Relaxed structures: Pcca BiGaO3(010) on 4H SiC(11-20)

1 cell of BiGaO3(010) on 1 of SiC(11-20), with [100] along [1-100]; the film is strained by +1.9% and −1.7% in the plane and +0.2% along its normal. The learned potential PET-MAD placed the film on the substrate, for up to three pairs of terminations. DFT then relaxed up to 6 Å on each side of the interface, with the rest of the substrate held and the rest of the film rigid, and the same atoms of each slab alone.

The strained slab of Pcca BiGaO3(010) alone (16 Bi, 16 Ga and 48 O atoms), relaxed in r2SCAN+rVV10:
80
Lattice="5.3243 0 0 0 10.0628 0 0 0 33.6" pbc="T T F"
Bi 2.62 0.24 6.891
Bi 2.708 5.272 6.889
O 0.784 5.058 7.548
O 4.543 0.025 7.551
O 3.351 3.465 7.579
O 1.974 8.497 7.582
O 1.707 1.296 8.535
O 3.62 6.327 8.533
Ga 0.043 0.526 9.077
Ga 2.837 2.715 9.138
Ga 5.284 5.557 9.075
Ga 2.49 7.744 9.139
O 4.197 1.704 9.909
O 1.13 6.734 9.91
O 1.845 3.61 10.404
O 4.506 4.542 10.417
O 3.479 8.636 10.409
O 0.817 9.575 10.421
Bi 2.65 0.189 11.643
Bi 2.675 5.221 11.642
Bi 0.029 2.965 11.662
Bi 5.297 7.995 11.665
O 3.48 3.618 12.838
O 0.819 4.652 12.84
O 1.843 8.655 12.845
O 4.506 9.681 12.842
O 1.331 1.621 13.499
O 3.995 6.653 13.502
Ga 0.001 0.526 14.224
Ga 2.664 2.715 14.225
Ga 0.001 5.556 14.225
Ga 2.663 7.747 14.226
O 3.994 1.621 14.95
O 1.331 6.652 14.95
O 1.844 3.624 15.605
O 4.504 4.648 15.605
O 3.481 8.65 15.612
O 0.817 9.683 15.609
Bi 2.663 0.232 16.803
Bi 0.001 3.008 16.796
Bi 2.664 5.264 16.804
Bi 0.001 8.039 16.8
O 3.48 3.618 17.99
O 0.819 4.652 17.992
O 1.843 8.655 17.997
O 4.506 9.681 17.994
O 1.331 1.621 18.651
O 3.995 6.653 18.654
Ga 0.001 0.526 19.376
Ga 2.664 2.715 19.377
Ga 0.001 5.556 19.377
Ga 2.663 7.747 19.378
O 3.994 1.621 20.102
O 1.331 6.652 20.102
O 1.844 3.624 20.758
O 4.504 4.648 20.758
O 3.481 8.65 20.764
O 0.817 9.683 20.761
Bi 2.692 0.28 21.945
Bi 2.635 5.311 21.946
Bi 5.313 3.049 21.956
Bi 0.014 8.08 21.957
O 3.458 3.703 23.161
O 0.804 4.681 23.185
O 1.865 8.738 23.164
O 4.518 9.706 23.189
O 1.546 1.514 23.701
O 3.777 6.547 23.703
Ga 0.167 0.528 24.479
Ga 2.709 2.705 24.532
Ga 5.158 5.564 24.479
Ga 2.617 7.741 24.535
O 4.379 1.957 25.07
O 0.949 6.988 25.072
O 4.637 4.811 26.033
O 0.689 9.839 26.034
O 1.888 3.226 26.051
O 3.439 8.255 26.056
Bi 5.292 3.008 26.727
Bi 0.035 8.036 26.731
